Relaxed surfaces of RbAg6Cl12 (R-3)

Miller indices refer to the conventional cell with roughly a = 14.7 Å, c = 8.3 Å. A slab's termination, or an adsorbate's site, needn't be the most stable one. Unless it was free, the lattice is the bulk crystal's, which may come from another functional.

A (02-21) slab (18 Ag, 36 Cl and 3 Rb atoms), relaxed in r2SCAN+rVV10 with the first 21 atoms held:
57
Lattice="9.7522 0 0 -0.7969 9.7195 0 0 0 30.1113" pbc="T T F"
Cl 6.04 3.919 12.48
Cl 7.791 0.508 12.79
Cl 4.746 7.163 13.38
Cl 4.438 0.798 13.582
Ag 8.069 3.296 13.752
Ag 2.559 8.306 13.812
Ag 7.501 8.075 13.968
Cl 0.373 9.455 13.961
Cl 1.408 6.176 14.32
Cl 0.432 2.954 14.986
Rb 4.079 4.427 15.056
Cl 7.726 5.901 15.126
Cl 6.751 2.679 15.791
Ag 0.657 0.779 16.144
Cl 6.988 9.119 16.15
Ag 5.599 0.549 16.299
Ag 0.089 5.559 16.359
Cl 3.72 8.057 16.529
Cl 3.412 1.692 16.732
Cl 0.367 8.346 17.321
Cl 2.118 4.936 17.631
Cl 2.782 5.363 7.608
Cl 0.456 2.655 8.331
Cl 9.245 5.89 8.806
Ag 8.175 3.809 9.004
Ag 2.788 3.428 9.079
Cl 6.033 4.942 9.093
Ag 3.886 6.787 9.161
Cl 7.127 1.722 9.416
Cl 5.508 8.297 10.131
Cl 3.58 1.419 10.161
Rb 0.336 0.304 10.543
Cl 1.952 7.886 10.839
Cl 2.956 4.709 11.34
Ag 0.789 5.836 11.321
Ag 5.765 6.107 11.348
Ag 5.716 1.082 11.436
Cl 9.446 3.705 11.746
Cl 8.413 7.038 11.925
Cl 9.497 1.816 18.187
Cl 8.464 5.15 18.365
Ag 2.443 7.772 18.675
Ag 2.394 2.747 18.763
Ag 7.37 3.018 18.791
Cl 5.202 4.146 18.771
Cl 6.207 0.968 19.273
Rb 7.823 8.55 19.569
Cl 2.65 0.558 19.98
Cl 4.578 7.436 19.951
Cl 1.031 7.133 20.695
Ag 4.272 2.068 20.95
Cl 2.125 3.913 21.019
Ag 5.37 5.426 21.032
Ag -0.017 5.045 21.107
Cl 8.665 2.964 21.305
Cl 7.702 6.199 21.78
Cl 5.377 3.492 22.504

A (01-12) slab (18 Ag, 36 Cl and 3 Rb atoms), relaxed in r2SCAN+rVV10 with the first 21 atoms held:
57
Lattice="8.6726 0 0 0 14.3441 0 0 0 26.8748" pbc="T T F"
Ag 7.947 7.127 11.548
Ag 3.915 0.045 11.638
Cl 5.762 1.684 11.791
Cl 0.96 8.959 11.833
Cl 7.482 11.62 12.326
Cl 3.214 4.023 12.534
Cl 1.594 1.04 13.192
Ag 0.983 3.426 13.423
Cl 0.21 5.809 13.422
Rb 3.19 7.172 13.437
Ag 0.909 10.873 13.4
Ag 5.47 3.471 13.475
Cl 6.169 8.535 13.453
Ag 5.396 10.918 13.452
Cl 4.785 13.304 13.683
Cl 3.165 10.322 14.34
Cl 7.57 2.724 14.549
Cl 5.419 5.385 15.041
Cl 0.617 12.66 15.084
Ag 2.464 14.299 15.237
Ag 7.105 7.217 15.326
Cl 2.763 9.398 7.778
Cl 6.854 2.03 8.12
Cl 4.372 4.275 8.606
Ag 0.836 8.356 8.816
Cl 0.029 11.277 8.966
Cl 7.115 8.273 9.407
Cl 5.527 12.869 9.581
Ag 6.429 3.683 9.691
Ag 6.436 10.657 9.708
Ag 2.413 10.86 9.66
Cl 2.812 1.378 9.839
Ag 2.31 3.787 9.829
Cl 1.684 6.151 9.779
Rb 8.332 0.035 10.335
Cl 0.008 3.334 10.609
Cl 4.397 9.847 10.838
Cl 6.091 5.45 11.283
Cl 2.211 12.563 11.373
Cl 4.168 1.781 15.502
Cl 0.288 8.894 15.592
Cl 1.982 4.497 16.037
Cl 6.371 11.01 16.266
Rb 6.72 14.309 16.539
Ag 4.069 10.557 17.046
Cl 3.567 12.966 17.035
Cl 4.695 8.193 17.096
Ag 3.966 3.484 17.215
Ag 8.615 3.687 17.167
Ag 8.623 10.661 17.184
Cl 0.853 1.475 17.293
Cl 7.936 6.071 17.468
Cl 6.35 3.067 17.909
Ag 5.543 5.988 18.059
Cl 2.007 10.069 18.269
Cl 8.198 12.314 18.754
Cl 3.616 4.946 19.097

A (2-1-13) slab (30 Ag, 60 Cl and 5 Rb atoms), relaxed in r2SCAN+rVV10 with the first 39 atoms held:
95
Lattice="8.6726 0 0 3.1896 21.8299 0 0 0 29.3593" pbc="T T F"
Rb 8.673 14.138 12.256
Cl 5.693 12.792 12.471
Cl 8.648 17.395 12.614
Cl 6.443 1.49 12.797
Cl 4.293 4.197 12.833
Ag 7.947 21.467 12.825
Ag 6.466 10.443 12.875
Ag 2.28 10.496 12.918
Cl 6.1 19.825 12.952
Cl 7.077 8.052 13.05
Cl 1.595 6.085 13.886
Ag 6.392 3.642 14.018
Cl 5.762 16.142 13.984
Ag 2.206 3.694 14.061
Cl 4.38 9.941 14.103
Cl 2.23 12.648 14.139
Ag 3.915 14.501 14.111
Cl 3.214 18.573 14.322
Cl 2.98 1.346 14.465
Rb 0 0 14.68
Cl 8.883 20.484 14.894
Cl 8.648 3.257 15.038
Ag 7.947 7.329 15.249
Cl 9.633 9.182 15.22
Cl 7.482 11.889 15.256
Ag 9.656 18.136 15.298
Ag 5.47 18.188 15.342
Cl 6.1 5.688 15.375
Cl 10.267 15.744 15.474
Cl 4.785 13.778 16.309
Cl 5.762 2.004 16.408
Ag 9.582 11.334 16.441
Ag 3.915 0.363 16.534
Ag 5.396 11.386 16.484
Cl 7.57 17.633 16.527
Cl 5.419 20.34 16.562
Cl 3.214 4.435 16.745
Cl 6.169 9.038 16.888
Rb 3.19 7.692 17.103
Cl 7.967 4.783 8.109
Cl 2.902 7.884 8.105
Cl 9.367 10.873 8.052
Ag 1.068 6.351 8.478
Cl 6.566 12.618 8.912
Ag 7.355 10.394 9.241
Ag 2.728 10.094 9.272
Cl 5.43 3.151 9.542
Cl 8.095 8.109 9.619
Cl 2.459 4.693 9.808
Ag 7.919 3.17 10.115
Cl 5.211 9.783 10.099
Rb 5.188 6.467 10.292
Cl 2.857 12.344 10.304
Cl 6.433 15.722 10.298
Ag 3.304 2.551 10.424
Ag 4.725 13.95 10.381
Cl 4.145 18.421 10.462
Cl 3.979 0.274 10.595
Cl 1.13 2.019 11.322
Cl 10.138 20.146 11.449
Cl 2.493 8.448 11.55
Ag 9.276 6.871 11.663
Ag 6.184 17.704 11.705
Ag 10.833 17.9 11.683
Cl 7.647 5.048 11.871
Cl 8.686 10.908 11.937
Cl 2.962 15.575 11.885
Cl 3.176 10.922 17.423
Cl 8.9 6.255 17.474
Cl 4.215 16.782 17.488
Ag 1.03 3.93 17.677
Ag 5.678 4.126 17.655
Ag 2.587 14.959 17.696
Cl 9.369 13.382 17.809
Cl 1.724 1.684 17.91
Cl 10.733 19.811 18.038
Cl 7.884 21.556 18.764
Cl 7.717 3.409 18.897
Ag 8.558 19.279 18.935
Ag 7.138 7.88 18.979
Cl 5.429 6.108 19.062
Cl 9.005 9.486 19.055
Rb 6.674 15.363 19.067
Ag 3.944 18.66 19.244
Cl 6.651 12.047 19.26
Cl 9.403 17.137 19.551
Cl 3.767 13.721 19.74
Cl 6.433 18.679 19.818
Ag 4.507 11.436 20.118
Ag 9.134 11.736 20.087
Cl 5.296 9.212 20.447
Ag 10.794 15.479 20.881
Cl 2.496 10.957 21.307
Cl 8.96 13.946 21.254
Cl 3.895 17.047 21.251

A (4-1-32) slab (30 Ag, 60 Cl and 5 Rb atoms), relaxed in r2SCAN+rVV10 with the first 37 atoms held:
95
Lattice="8.6726 0 0 -4.0857 20.5766 0 0 0 28.4976" pbc="T T F"
Cl 1.607 19.638 11.826
Ag 3.019 11.609 12.06
Ag 4.757 1.323 12.187
Cl 2.083 13.872 12.421
Cl 3.888 3.545 12.834
Cl 2.269 6.837 13.092
Cl 5.547 15.328 13.246
Cl -0.617 4.998 13.349
Ag 4.5 7.89 13.284
Cl 0.294 16.679 13.252
Ag 0.013 7.895 13.352
Rb -0.896 12.933 13.409
Cl 2.91 0.29 13.468
Ag -1.805 17.97 13.465
Ag 2.381 17.976 13.533
Cl 6.586 9.187 13.565
Cl 1.334 10.537 13.571
Cl 4.612 19.029 13.725
Cl 7.078 1.743 13.983
Cl 4.797 11.994 14.397
Ag 6.209 3.965 14.631
Ag 3.861 14.256 14.758
Cl 5.273 6.228 14.992
Cl 2.992 16.478 15.405
Cl 1.373 19.769 15.663
Cl 0.064 7.684 15.817
Cl 3.484 9.035 15.823
Ag 7.689 0.246 15.855
Ag 3.203 0.251 15.923
Cl -1.513 17.931 15.92
Rb 2.293 5.289 15.98
Ag 1.384 10.326 16.036
Cl 2.014 13.223 16.039
Cl 1.103 1.543 16.136
Cl 4.523 2.893 16.143
Ag 5.57 10.332 16.104
Cl -0.871 11.385 16.296
Cl 6.202 11.82 7.406
Cl -0.258 1.533 7.507
Ag 6.26 2.479 8.2
Cl 3.127 10.426 8.242
Ag 4.067 12.715 8.218
Cl 5.373 0.145 8.256
Cl 5.001 14.982 8.348
Ag 1.694 2.655 8.485
Cl 4.033 3.506 8.476
Cl 7.253 4.746 8.451
Ag -0.566 12.858 8.588
Cl 1.842 13.637 8.608
Cl 0.772 17.276 8.824
Cl 2.91 6.937 9.065
Rb 6.025 9.042 9.228
Ag 1.649 8.936 9.589
Ag -0.245 19.299 9.574
Cl 0.195 10.832 10.035
Cl 2.616 0.727 10.087
Rb 4.205 20.005 10.066
Cl -0.926 14.585 10.523
Cl 1.227 4.07 10.643
Ag 1.317 15.595 10.652
Ag 3.435 5.085 10.835
Cl -0.065 7.658 10.844
Ag 5.376 15.319 10.76
Cl 6.583 2.308 10.927
Ag 7.628 4.922 10.886
Cl 4.987 12.473 10.919
Cl -1.909 18.052 10.948
Cl 3.418 16.825 10.997
Cl 5.553 6.269 11.197
Cl 3.784 9.402 11.502
Cl -2.165 14.645 16.677
Cl -0.6 4.275 16.978
Ag 7.046 6.526 17.438
Ag -3.312 16.834 17.425
Cl 4.16 19.173 17.598
Cl 6.115 8.792 18.031
Rb 1.069 17.419 18.018
Cl 4.791 12.161 18.295
Cl 3.631 0.47 18.436
Ag -1.67 13.149 18.5
Cl 1.801 10.795 18.612
Ag 2.599 13.225 18.61
Cl 6.664 1.752 18.747
Ag 4.445 2.903 18.74
Cl 5.319 5.273 18.731
Cl 3.663 15.5 18.748
Ag 0.144 2.787 18.773
Cl 2.224 3.991 19.022
Cl 0.528 7.386 19.027
Ag -0.365 9.593 19.067
Cl 0.404 14.297 19.072
Ag -2.649 19.893 19.317
Cl -1.862 17.606 19.484
Cl -1.252 11.559 20.239
Cl 0.741 1.314 20.546

A (01-12) slab (18 Ag, 36 Cl and 3 Rb atoms), relaxed in r2SCAN+rVV10 with the first 21 atoms held:
57
Lattice="8.6726 0 0 0 14.3441 0 0 0 27.3602" pbc="T T F"
Ag 7.947 7.127 11.791
Ag 3.915 0.045 11.881
Cl 5.762 1.684 12.034
Cl 0.96 8.959 12.076
Cl 7.482 11.62 12.569
Cl 3.214 4.023 12.777
Cl 1.594 1.04 13.434
Ag 0.909 10.873 13.643
Ag 0.983 3.426 13.666
Ag 5.47 3.471 13.717
Cl 0.21 5.809 13.664
Rb 3.19 7.172 13.68
Cl 6.169 8.535 13.696
Ag 5.396 10.918 13.694
Cl 4.785 13.304 13.926
Cl 3.165 10.322 14.583
Cl 7.57 2.724 14.792
Cl 5.419 5.385 15.284
Cl 0.617 12.66 15.326
Ag 2.464 14.299 15.479
Ag 7.105 7.217 15.569
Cl 2.573 12.912 7.936
Ag 4.371 0.052 8.501
Cl 6.249 1.587 8.453
Cl 4.099 4.5 8.881
Cl 8.645 11.133 9.161
Cl 7.179 8.127 9.687
Ag 2.466 11.05 9.701
Cl 5.685 12.615 9.756
Ag 6.518 10.392 9.941
Ag 6.08 3.513 10.02
Ag 2.111 3.885 10.039
Cl 2.765 1.556 10.053
Cl 1.489 6.148 10.172
Rb 8.462 14.262 10.459
Cl 8.597 3.221 10.732
Cl 4.339 9.705 10.715
Cl 6.132 5.446 11.56
Cl 2.231 12.596 11.762
Cl 4.148 1.748 15.598
Cl 0.247 8.899 15.8
Cl 2.04 4.639 16.645
Cl 6.455 11.123 16.628
Rb 6.59 0.082 16.901
Cl 4.891 8.196 17.188
Ag 4.268 10.459 17.322
Ag 0.299 10.831 17.34
Cl 3.615 12.788 17.307
Ag 8.534 3.952 17.42
Cl 0.694 1.729 17.604
Ag 3.913 3.294 17.659
Cl 7.873 6.217 17.673
Cl 6.406 3.211 18.199
Cl 2.281 9.844 18.479
Cl 0.13 12.757 18.907
Ag 2.008 14.293 18.859
Cl 3.807 1.432 19.424

A (31-42) slab (30 Ag, 60 Cl and 5 Rb atoms), relaxed in r2SCAN+rVV10 with the first 31 atoms held:
95
Lattice="8.6726 0 0 4.0857 20.5766 0 0 0 28.9705" pbc="T T F"
Cl 10.529 10.673 12.086
Cl 2.491 7.384 12.831
Cl 4.061 13.42 12.857
Cl 4.296 17.26 12.88
Cl 5.189 5.237 13.092
Ag 8.843 9.192 13.2
Ag 11.19 19.607 13.199
Cl 2.086 2.985 13.307
Cl 7.065 11.539 13.519
Cl 7.3 15.378 13.543
Cl 4.784 0.838 13.568
Cl 6.996 7.94 14.269
Cl 9.505 18.126 14.313
Ag 7.289 5.487 14.377
Ag 3.102 5.555 14.381
Rb 4.086 10.577 14.485
Ag 5.069 15.6 14.59
Ag 9.555 15.668 14.594
Cl 7.339 3.029 14.657
Cl 9.848 13.215 14.702
Cl 9.544 5.776 15.428
Cl 12.06 20.317 15.402
Cl 9.779 9.616 15.452
Cl 6.085 18.17 15.663
Ag 5.654 1.548 15.772
Ag 8.001 11.963 15.77
Cl 11.655 15.917 15.878
Cl 3.876 3.895 16.09
Cl 4.11 7.734 16.114
Cl 5.68 13.77 16.139
Cl 6.315 10.482 16.884
Cl 11.721 20.502 8.03
Cl 9.661 9.753 8.278
Cl 11.417 16.344 8.358
Cl 9.417 5.793 8.644
Cl 2.633 12.499 8.7
Cl 0.733 2.535 9.114
Ag 0.997 0.216 9.24
Ag 3.114 10.244 9.276
Ag 3.965 14.374 9.262
Cl 5.307 18.43 9.543
Ag 5.77 0.415 9.583
Cl 3.505 7.899 9.633
Rb 6.214 5.843 9.72
Ag 7.848 10.544 9.845
Cl 3.288 0.518 10.014
Cl 5.318 10.822 10.103
Cl 3.41 4.318 10.433
Cl 8.356 12.921 10.429
Cl 5.924 15.202 10.367
Ag 3.426 17.057 10.585
Ag 1.671 6.555 10.677
Cl 6.316 2.579 10.918
Cl 7.917 8.367 11.041
Cl 10.13 18.928 11.049
Cl 10.328 15.527 11.596
Ag 8.735 2.767 11.809
Ag 10.439 13.114 11.848
Cl 8.578 5.23 11.869
Ag 6.35 13.275 11.862
Ag 4.123 2.641 11.998
Cl 0.205 0.308 12.078
Rb 7.074 18.708 12.324
Rb 1.097 2.446 16.647
Cl 3.881 0.27 16.892
Ag 4.048 18.513 16.972
Ag 1.821 7.88 17.109
Ag 6.405 8.041 17.122
Cl 8.266 15.924 17.102
Ag 8.109 18.387 17.161
Cl 6.516 5.628 17.375
Cl 6.714 2.226 17.922
Cl 8.926 12.787 17.929
Cl 10.528 18.575 18.053
Ag 6.501 14.599 18.293
Ag 4.745 4.097 18.385
Cl 8.488 8.234 18.541
Cl 4.761 16.837 18.538
Cl 2.247 5.952 18.603
Cl 2.854 10.333 18.868
Cl 0.798 0.06 18.956
Ag 8.996 10.611 19.125
Cl 4.667 13.255 19.337
Rb 10.63 15.312 19.25
Ag 6.988 0.163 19.387
Cl 2.864 2.725 19.428
Ag 3.088 0.361 19.73
Ag 4.206 6.781 19.709
Ag 5.057 10.911 19.694
Cl 7.438 18.619 19.857
Cl 5.538 8.655 20.27
Cl 7.427 15.362 20.326
Cl 5.427 4.811 20.612
Cl 7.183 11.401 20.693
Cl 5.123 0.652 20.941

A (11-23) slab (30 Ag, 60 Cl and 5 Rb atoms), relaxed in r2SCAN+rVV10 with the first 49 atoms held:
95
Lattice="8.6726 0 0 -3.1896 21.8299 0 0 0 30.1878" pbc="T T F"
Ag 0.983 2.756 12.024
Ag 3.915 13.863 12.116
Cl -1.19 11.018 12.326
Cl 0.21 5.105 12.425
Cl 5.762 15.452 12.544
Rb 3.19 6.446 12.67
Cl -2.573 19.269 12.797
Cl 6.169 7.787 12.916
Cl 7.57 1.874 13.014
Ag -0.726 20.859 13.225
Ag 0.909 10.1 13.259
Ag 5.396 10.135 13.317
Cl 3.214 17.632 13.672
Cl 4.15 0.786 13.815
Cl 1.594 14.581 13.816
Cl 5.419 4.414 13.95
Cl 4.785 12.448 13.949
Cl 3.165 9.397 14.093
Ag 0.983 16.894 14.447
Ag 7.105 6.171 14.54
Ag 5.47 16.929 14.505
Cl 1.999 3.326 14.75
Cl 0.21 19.243 14.848
Cl 0.279 7.76 14.967
Rb 3.19 20.584 15.094
Cl 0.617 11.577 15.22
Cl 0.686 0.094 15.34
Cl -1.103 16.011 15.438
Ag 2.464 13.167 15.648
Ag -0.087 2.443 15.741
Ag 4.099 2.408 15.682
Cl 6.404 9.94 16.095
Cl 4.784 6.889 16.239
Cl 4.15 14.924 16.238
Cl 7.974 4.756 16.372
Cl 5.419 18.552 16.373
Cl 6.354 1.705 16.516
Ag -0.013 9.237 16.929
Ag 4.173 9.202 16.87
Ag -1.568 20.309 16.963
Cl 1.999 17.464 17.173
Cl 3.4 11.551 17.272
Cl 3.469 0.068 17.391
Rb 6.379 12.892 17.517
Cl 3.806 3.885 17.644
Cl 0.686 14.232 17.763
Cl 2.086 8.319 17.861
Ag 5.654 5.475 18.071
Ag -0.087 16.581 18.164
Cl 2.589 13.117 8.008
Cl 7.178 7.893 8.909
Cl 0.061 11.001 8.873
Ag 4.395 14.425 8.886
Cl 6.258 15.954 9.054
Ag 2.579 10.985 9.393
Ag 6.594 10.156 9.501
Cl 5.769 12.401 9.508
Cl 4.09 18.779 9.939
Cl 4.384 9.425 10.172
Cl 6.228 4.868 10.373
Cl 2.743 15.671 10.582
Rb -0.22 13.94 10.69
Ag -0.82 6.617 10.835
Ag 6.072 17.628 10.915
Ag 2.093 17.976 10.959
Cl 3.166 3.461 11.202
Cl 0.832 8.36 11.424
Cl 1.588 0.471 11.459
Cl -0.093 17.197 11.536
Cl 1.451 20.186 11.465
Cl 2.239 12.098 11.701
Ag 5.464 2.847 11.949
Ag 4.105 16.49 18.239
Cl 7.33 7.239 18.487
Cl 0.989 2.14 18.652
Cl -0.692 18.866 18.728
Cl 4.929 20.981 18.722
Cl 0.065 10.978 18.764
Cl -2.27 15.877 18.986
Ag 7.476 1.362 19.228
Ag 3.496 1.709 19.272
Ag 1.716 12.72 19.353
Rb 1.116 5.397 19.497
Cl 6.826 3.667 19.606
Cl 3.341 14.469 19.815
Cl 5.185 9.912 20.016
Cl 5.479 0.558 20.249
Cl 3.8 6.937 20.68
Ag 2.974 9.181 20.687
Ag 6.99 8.353 20.795
Cl 3.311 3.384 21.133
Ag 5.174 4.913 21.302
Cl 0.835 8.337 21.315
Cl 2.391 11.444 21.279
Cl 6.98 6.221 22.18

A (12-32) slab (24 Ag, 48 Cl and 4 Rb atoms), relaxed in r2SCAN+rVV10 with the first 24 atoms held:
76
Lattice="9.7522 0 0 -4.0792 15.7729 0 0 0 28.9459" pbc="T T F"
Ag 8.232 2.659 12.879
Ag 6.33 10.619 12.933
Ag 3.422 2.426 13.03
Rb 4.876 6.522 12.982
Ag 1.52 10.386 13.084
Cl 0.359 12.985 13.916
Cl 0.667 2.611 14.1
Cl 3.706 10.075 14.2
Cl 7.548 5.163 14.304
Cl 1.229 6.012 14.365
Ag 1.683 15.015 14.414
Ag -0.886 7.281 14.532
Cl 6.837 8.695 14.455
Cl 3.712 13.6 14.491
Cl 3.647 0.511 14.581
Cl 7.08 1.36 14.642
Cl -2.909 12.221 14.745
Cl 4.209 3.912 14.846
Cl 0.438 9.311 15.03
Ag 1.454 4.097 15.916
Ag -0.723 11.909 15.862
Rb 0 0 15.964
Ag 4.219 11.676 16.013
Ag 6.396 3.864 16.067
Cl 4.564 10.336 7.923
Cl 5.586 0.024 8.117
Cl -1.923 10.801 8.408
Ag 5.923 12.198 8.428
Cl 4.04 13.582 8.516
Cl -2.485 14.078 8.503
Cl 1.307 9.588 8.567
Rb 0.492 12.925 9.283
Ag 3.38 9.377 9.848
Ag -0.766 9.089 9.943
Ag 5.664 1.326 10.048
Cl -0.556 3.789 10.777
Cl 3.165 0.809 11.023
Ag 1.133 2.059 11.004
Cl 5.489 9.156 11.082
Cl -1.272 7.12 11.412
Cl 2.232 7.879 11.412
Cl 2.752 11.694 11.374
Cl 2.776 4.352 11.474
Ag 0.799 5.829 11.493
Cl 6.16 12.606 11.468
Ag 4.084 13.81 11.452
Cl 9.33 0.179 11.568
Cl 2.026 15.005 11.586
Cl 6.002 3.013 11.729
Cl -0.626 10.696 11.947
Cl 1.423 11.6 16.999
Cl 8.626 3.51 17.217
Cl 5.298 6.343 17.378
Cl -1.229 7.291 17.36
Ag 4.077 0.693 17.453
Cl 2.1 2.17 17.472
Ag 6.465 8.485 17.494
Cl 4.389 9.689 17.478
Cl -1.435 14.416 17.534
Cl 2.069 15.175 17.534
Cl -1.955 10.601 17.572
Ag 3.744 4.463 17.942
Cl 1.711 5.713 17.923
Cl 5.061 13.139 17.863
Cl 5.432 2.733 18.168
Ag -0.788 5.197 18.898
Ag 1.563 13.206 19.003
Ag -2.583 12.919 19.098
Rb 0.305 9.37 19.663
Cl 3.282 8.217 20.443
Cl 6.509 8.714 20.429
Cl -0.51 12.707 20.379
Ag 4.626 10.098 20.518
Cl 2.72 11.494 20.538
Cl -0.71 6.498 20.829
Cl 5.985 11.959 21.023

A (3-2-12) slab (24 Ag, 48 Cl and 4 Rb atoms), relaxed in r2SCAN+rVV10 with the first 34 atoms held:
76
Lattice="9.7522 0 0 4.0792 15.7729 0 0 0 27.638" pbc="T T F"
Cl 3.706 7.924 11.826
Cl 6.105 11.664 11.809
Cl 10.19 6.796 11.861
Cl 8.588 3.488 11.952
Ag 6.33 9.239 12.243
Cl 7.08 14.934 12.164
Ag 4.153 1.345 12.335
Ag 11.272 8.972 12.321
Rb 9.752 13.045 12.328
Ag 9.095 1.078 12.412
Cl 12.424 11.155 12.491
Cl 6.837 6.829 12.703
Cl 1.967 2.393 12.829
Cl 5.235 3.52 12.794
Cl 13.399 14.425 12.846
Cl 9.085 9.927 13.083
Ag 8.866 5.845 13.722
Ag 5.762 13.722 13.916
Cl 5.543 9.64 14.555
Cl 5.314 0.274 14.844
Cl 8.582 1.401 14.809
Cl 10.981 5.142 14.792
Cl 7.791 12.738 14.935
Cl 2.204 8.412 15.147
Ag 1.454 2.716 15.226
Ag 6.396 2.449 15.303
Rb 4.876 6.522 15.31
Ag 3.356 10.595 15.317
Ag 8.298 10.328 15.395
Cl 7.548 4.633 15.474
Cl 1.961 0.306 15.686
Cl 8.523 7.903 15.829
Cl 10.922 11.643 15.812
Cl 4.438 12.771 15.777
Cl 4.605 8.154 7.39
Cl 10.791 6.693 8.036
Ag 2.656 8.839 8.533
Cl 7.096 2.256 8.81
Cl 5.487 13.364 8.88
Cl 8.661 14.561 8.889
Cl 7.814 5.655 9.243
Ag 9.025 7.724 9.251
Ag 6.516 15.442 9.364
Ag 11.272 15.722 9.382
Cl 3.444 1.769 9.569
Cl 10.397 9.747 9.554
Cl 4.459 4.92 9.709
Ag 5.037 7.328 9.716
Cl 11.728 13.351 9.678
Rb 1.124 3.987 9.772
Cl 0.255 0.584 9.916
Cl 7.037 8.974 9.872
Ag 6.513 4.101 10.737
Ag 4.05 12.603 10.795
Cl 6.36 0.421 11.792
Cl 4.189 3.373 15.846
Ag 10.578 6.964 16.843
Ag 8.115 15.466 16.901
Cl 10.294 3.21 17.722
Cl 7.592 10.593 17.766
Ag 9.591 12.239 17.922
Cl 10.169 14.647 17.929
Rb 13.505 15.58 17.866
Cl 2.9 6.216 17.96
Cl 7.105 2.025 18.069
Cl 4.232 9.82 18.084
Ag 3.356 3.845 18.256
Ag 8.112 4.125 18.274
Ag 5.603 11.843 18.387
Cl 6.815 13.912 18.395
Cl 5.967 5.006 18.749
Cl 3.453 1.538 18.828
Cl 9.141 6.203 18.758
Ag 11.972 10.728 19.105
Cl 3.837 12.875 19.602
Cl 10.023 11.413 20.248
